Relaxed surfaces of PbBe23Zn8Te32 (P-42m)

Miller indices refer to the conventional cell with roughly a = 11.6 Å, c = 11.7 Å. A slab's termination, or an adsorbate's site, needn't be the most stable one. Unless it was free, the lattice is the bulk crystal's, which may come from another functional.

A (101) slab (46 Be, 2 Pb, 64 Te and 16 Zn atoms), relaxed in r2SCAN with the first 63 atoms held:
128
Lattice="11.6287 0 0 0 16.4887 0 0 0 29.0336" pbc="T T F"
Be 2.984 14.439 11.326
Be 8.645 14.426 11.338
Zn 2.958 2.184 11.378
Zn 8.671 2.161 11.355
Te 1.389 4.276 11.411
Te 7.183 4.296 11.38
Be 2.912 6.251 11.407
Be 8.717 6.263 11.394
Te 7.212 8.24 11.402
Zn 2.913 10.374 11.404
Zn 8.716 10.38 11.409
Te 1.403 12.507 11.396
Te 7.159 12.482 11.376
Te 7.219 16.475 11.405
Te 1.407 8.236 11.473
Te 9.96 14.093 13.348
Te 4.417 6.268 13.384
Te 10.222 6.34 13.38
Be 11.62 12.328 13.448
Te 4.41 14.516 13.375
Pb 0 0.086 13.464
Be 5.814 0.086 13.464
Be 5.805 4.21 13.458
Be 11.62 4.333 13.479
Be 0 8.331 13.464
Be 5.814 8.331 13.464
Te 10.222 10.322 13.548
Te 4.417 10.393 13.544
Be 5.805 12.451 13.469
Te 4.41 2.146 13.553
Te 9.96 2.569 13.579
Te 7.219 0.186 15.522
Te 1.403 4.154 15.531
Zn 2.913 6.287 15.524
Zn 8.716 6.281 15.518
Te 1.407 8.425 15.454
Te 7.212 8.422 15.526
Be 2.912 10.411 15.52
Be 8.717 10.398 15.533
Te 1.389 12.386 15.516
Te 7.183 12.366 15.547
Zn 2.958 14.478 15.55
Be 2.984 2.223 15.601
Be 8.645 2.235 15.589
Te 7.159 4.18 15.551
Zn 8.671 14.5 15.572
Te 1.669 0.215 15.945
Te 4.47 2.195 17.546
Te 10.226 2.175 17.521
Be 0.009 8.336 17.461
Te 4.445 10.435 17.488
Te 10.24 10.405 17.508
Be 5.823 0.103 17.587
Be 0 4.23 17.586
Be 5.814 4.23 17.586
Te 4.47 6.265 17.625
Be 5.823 8.358 17.584
Be 0 12.475 17.586
Be 5.814 12.475 17.586
Be 0.009 0.124 17.711
Te 10.226 6.285 17.651
Te 4.445 14.514 17.684
Te 10.24 14.545 17.664
Te 1.347 0.194 7.011
Te 7.141 0.183 7.224
Te 1.292 4.08 7.235
Te 7.154 4.088 7.212
Te 7.126 8.42 7.239
Te 1.301 12.332 7.232
Te 7.151 12.286 7.193
Te 1.262 8.431 7.252
Zn 2.533 14.524 7.728
Be 2.526 2.122 7.808
Zn 2.49 6.264 7.785
Zn 8.354 6.258 7.785
Zn 8.33 14.474 7.764
Be 8.346 2.134 7.865
Be 2.489 10.372 7.866
Be 8.352 10.356 7.871
Be 0.061 0.054 9.111
Te 4.469 2.161 9.233
Be 5.849 0.071 9.308
Te 10.28 2.113 9.278
Be 0.022 4.191 9.329
Be 5.839 4.223 9.285
Be 5.831 8.309 9.323
Te 4.423 10.353 9.263
Te 10.263 10.374 9.306
Be 0.023 12.437 9.32
Be 5.843 12.383 9.268
Te 4.438 6.263 9.434
Be 0.035 8.316 9.379
Te 4.512 14.451 9.371
Te 10.277 14.499 9.421
Te 10.278 6.254 9.465
Te 1.666 16.446 10.963
Te 1.495 8.263 19.43
Te 7.25 0.035 19.589
Te 1.425 4.302 19.603
Te 7.252 4.31 19.586
Be 2.947 6.295 19.582
Te 7.275 8.284 19.598
Te 1.421 12.546 19.611
Te 7.263 12.533 19.582
Te 1.441 0.028 19.727
Zn 2.977 2.174 19.749
Zn 8.787 2.173 19.748
Be 8.742 6.289 19.658
Zn 2.987 10.405 19.68
Be 2.917 14.522 19.679
Be 8.715 14.535 19.65
Zn 8.841 10.408 19.753
Be 5.439 4.255 21.138
Be 5.438 8.327 21.123
Be 5.448 12.497 21.133
Be 5.441 0.08 21.151
Be 11.234 0.078 21.219
Be 11.223 4.174 21.164
Be 11.229 12.588 21.184
Te 4.256 6.298 21.68
Te 4.289 14.525 21.73
Te 10.03 14.577 21.732
Te 9.945 6.089 21.774
Te 10.266 2.13 21.928
Te 4.504 2.173 21.903
Te 4.474 10.407 21.862
Te 10.173 10.624 21.989
Pb 0.394 8.239 22.21

A (101) slab (46 Be, 2 Pb, 64 Te and 16 Zn atoms), relaxed in r2SCAN with the first 60 atoms held:
128
Lattice="11.6287 0 0 0 16.4887 0 0 0 29.3929" pbc="T T F"
Be 11.62 12.328 11.441
Pb 0 0.086 11.457
Be 5.814 0.086 11.457
Te 4.41 2.146 11.546
Be 5.805 4.21 11.451
Be 11.62 4.333 11.473
Be 0 8.331 11.457
Be 5.814 8.331 11.457
Te 10.222 10.322 11.541
Te 4.417 10.393 11.537
Be 5.805 12.451 11.462
Te 9.96 2.569 11.573
Te 1.407 8.425 13.448
Te 7.219 0.186 13.516
Te 1.403 4.154 13.525
Te 7.159 4.18 13.544
Zn 2.913 6.287 13.517
Zn 8.716 6.281 13.511
Te 7.212 8.422 13.519
Be 2.912 10.411 13.514
Be 8.717 10.398 13.526
Te 1.389 12.386 13.51
Te 7.183 12.366 13.54
Zn 2.958 14.478 13.543
Be 2.984 2.223 13.594
Be 8.645 2.235 13.582
Zn 8.671 14.5 13.565
Te 1.669 0.215 13.939
Te 4.47 2.195 15.539
Te 10.226 2.175 15.514
Be 0.009 8.336 15.454
Te 4.445 10.435 15.481
Te 10.24 10.405 15.501
Be 5.823 0.103 15.581
Be 0 4.23 15.579
Be 5.814 4.23 15.579
Te 4.47 6.265 15.619
Te 10.226 6.285 15.644
Be 5.823 8.358 15.577
Be 0 12.475 15.579
Be 5.814 12.475 15.579
Be 0.009 0.124 15.704
Te 4.445 14.514 15.677
Te 10.24 14.545 15.657
Te 1.669 8.245 17.219
Te 7.212 0.039 17.639
Zn 2.913 2.173 17.641
Zn 8.716 2.179 17.647
Te 1.403 4.306 17.633
Te 7.159 4.281 17.614
Be 2.984 6.237 17.564
Be 8.645 6.225 17.576
Te 7.219 8.274 17.642
Zn 8.671 10.449 17.593
Zn 2.958 10.471 17.615
Te 1.389 12.564 17.649
Te 7.183 12.583 17.618
Be 2.912 14.538 17.645
Be 8.717 14.551 17.632
Te 1.407 0.035 17.711
Te 4.594 2.161 7.078
Te 4.433 10.328 7.095
Te 10.25 2.152 7.159
Te 10.283 10.369 7.154
Te 4.411 14.443 7.193
Te 4.22 6.263 7.288
Te 10.07 6.255 7.327
Te 10.035 14.464 7.302
Be 5.5 0.038 7.835
Be 11.227 0.026 7.753
Be 5.434 4.266 7.837
Be 5.446 12.378 7.798
Be 11.237 4.222 7.902
Be 5.403 8.275 7.868
Be 11.242 8.288 7.89
Be 11.24 12.453 7.882
Te 1.685 16.469 8.82
Zn 3.059 2.178 9.236
Be 3.001 14.463 9.223
Zn 8.708 2.186 9.269
Zn 2.981 10.374 9.297
Zn 8.783 10.364 9.314
Be 8.625 14.41 9.31
Te 7.194 4.32 9.426
Be 2.902 6.264 9.373
Be 8.711 6.279 9.38
Te 1.428 8.248 9.435
Te 7.221 8.248 9.432
Te 7.172 12.446 9.412
Te 1.446 12.519 9.421
Te 1.431 4.263 9.453
Te 7.259 16.478 9.458
Te 9.964 14.102 11.336
Te 4.398 14.524 11.339
Te 4.409 6.273 11.369
Te 10.223 6.34 11.373
Te 10.13 6.105 19.539
Te 4.413 6.319 19.592
Te 4.423 14.549 19.608
Te 10.269 14.565 19.617
Be 5.817 0.116 19.719
Be 0.031 4.198 19.715
Be 5.793 4.248 19.715
Be 5.832 8.354 19.703
Te 4.434 10.408 19.747
Be 0.039 12.533 19.748
Be 5.805 12.49 19.704
Be 0.032 0.121 19.783
Te 4.417 2.181 19.772
Te 10.254 2.159 19.785
Te 10.142 10.594 19.783
Pb 0.487 8.318 20.074
Be 2.498 2.231 21.206
Be 8.3 2.183 21.176
Be 8.239 10.467 21.208
Zn 8.253 6.278 21.263
Zn 2.481 14.544 21.301
Zn 8.305 14.542 21.256
Zn 2.794 6.419 21.639
Be 2.825 10.401 21.556
Te 7.099 0.232 21.808
Te 7.049 4.105 21.822
Te 1.335 4.243 21.797
Te 7.093 8.477 21.815
Te 1.341 12.304 21.826
Te 7.029 12.407 21.831
Te 1.306 0.265 21.879
Te 2.396 8.566 22.959

A (110) slab (46 Be, 2 Pb, 64 Te and 16 Zn atoms), relaxed in r2SCAN with the first 63 atoms held:
128
Lattice="11.6898 0 0 0 16.4455 0 0 0 28.9295" pbc="T T F"
Te 7.316 4.156 11.331
Te 7.316 12.29 11.331
Be 3.022 2.104 11.381
Be 8.668 2.116 11.393
Te 1.523 4.101 11.361
Be 8.77 6.177 11.438
Be 8.77 10.269 11.438
Te 1.523 12.345 11.361
Be 3.022 14.342 11.381
Be 8.668 14.329 11.393
Te 7.347 0 11.513
Be 2.92 6.164 11.451
Te 7.364 8.223 11.52
Be 2.92 10.281 11.451
Te 1.515 8.223 11.561
Pb 0 0 13.497
Be 5.845 0 13.497
Te 4.342 1.984 13.497
Te 9.848 2.36 13.497
Zn 5.849 4.119 13.497
Zn 0.016 4.183 13.497
Te 4.326 6.246 13.497
Te 10.175 6.287 13.497
Be 0 8.223 13.497
Be 5.845 8.223 13.497
Te 4.326 10.199 13.497
Te 10.175 10.159 13.497
Zn 0.016 12.262 13.497
Zn 5.849 12.326 13.497
Te 9.848 14.086 13.497
Te 4.342 14.461 13.497
Te 1.515 8.223 15.433
Te 7.347 0 15.481
Be 2.92 6.164 15.543
Te 7.364 8.223 15.474
Be 2.92 10.281 15.543
Be 3.022 2.104 15.613
Be 8.668 2.116 15.601
Te 1.523 4.101 15.633
Be 8.77 6.177 15.555
Be 8.77 10.269 15.555
Te 1.523 12.345 15.633
Be 3.022 14.342 15.613
Be 8.668 14.329 15.601
Te 7.316 4.156 15.662
Te 7.316 12.29 15.662
Te 1.842 0 15.857
Zn 11.674 8.223 17.536
Zn 5.841 0 17.616
Te 10.167 2.136 17.597
Be 0 4.111 17.608
Be 5.845 4.111 17.608
Te 4.374 6.057 17.564
Te 10.167 6.087 17.619
Zn 5.841 8.223 17.6
Te 4.374 10.388 17.564
Te 10.167 10.359 17.619
Be 0 12.334 17.608
Be 5.845 12.334 17.608
Te 10.167 14.31 17.597
Zn 11.674 0 17.68
Te 4.374 2.166 17.652
Te 4.374 14.28 17.652
Te 1.653 0 6.983
Te 7.466 0 7.134
Te 1.549 8.223 7.137
Te 7.451 8.223 7.153
Te 1.36 4.106 7.313
Te 7.263 4.133 7.282
Te 1.36 12.339 7.313
Te 7.263 12.313 7.282
Be 2.57 2.079 7.83
Be 2.57 14.367 7.83
Be 8.409 2.091 7.876
Be 2.52 6.149 7.874
Be 8.423 6.149 7.881
Be 2.52 10.297 7.874
Be 8.423 10.297 7.881
Be 8.409 14.354 7.876
Zn 0.085 0 9.109
Zn 5.922 0 9.274
Be 5.865 4.169 9.312
Zn 0.089 8.223 9.33
Zn 5.915 8.223 9.296
Be 5.865 12.277 9.312
Te 10.22 2.121 9.441
Te 4.429 2.18 9.356
Be 0.009 4.106 9.373
Te 4.343 6.112 9.417
Te 10.226 6.094 9.448
Te 4.343 10.333 9.417
Te 10.226 10.351 9.448
Be 0.009 12.339 9.373
Te 4.429 14.265 9.356
Te 10.22 14.325 9.441
Te 1.826 0 11.098
Te 1.542 4.126 19.569
Te 7.404 4.116 19.556
Be 2.982 6.18 19.61
Te 1.618 8.223 19.559
Be 2.982 10.265 19.61
Te 1.542 12.319 19.569
Te 7.404 12.33 19.556
Te 7.38 0 19.728
Be 2.932 2.068 19.708
Be 8.782 2.056 19.683
Be 8.796 6.169 19.7
Te 7.394 8.223 19.724
Be 8.796 10.277 19.7
Be 2.932 14.377 19.708
Be 8.782 14.39 19.683
Te 1.536 0 19.809
Be 5.444 0 21.135
Be 5.448 8.223 21.109
Be 11.278 0 21.163
Zn 5.456 4.107 21.206
Zn 11.274 4.077 21.229
Zn 5.456 12.338 21.206
Zn 11.274 12.368 21.229
Te 4.225 6.283 21.734
Te 4.225 10.162 21.734
Te 4.239 1.946 21.788
Te 10.054 1.92 21.777
Te 4.239 14.499 21.788
Te 10.054 14.525 21.777
Te 9.917 6.127 21.863
Te 9.917 10.319 21.863
Pb 0.323 8.223 22.281
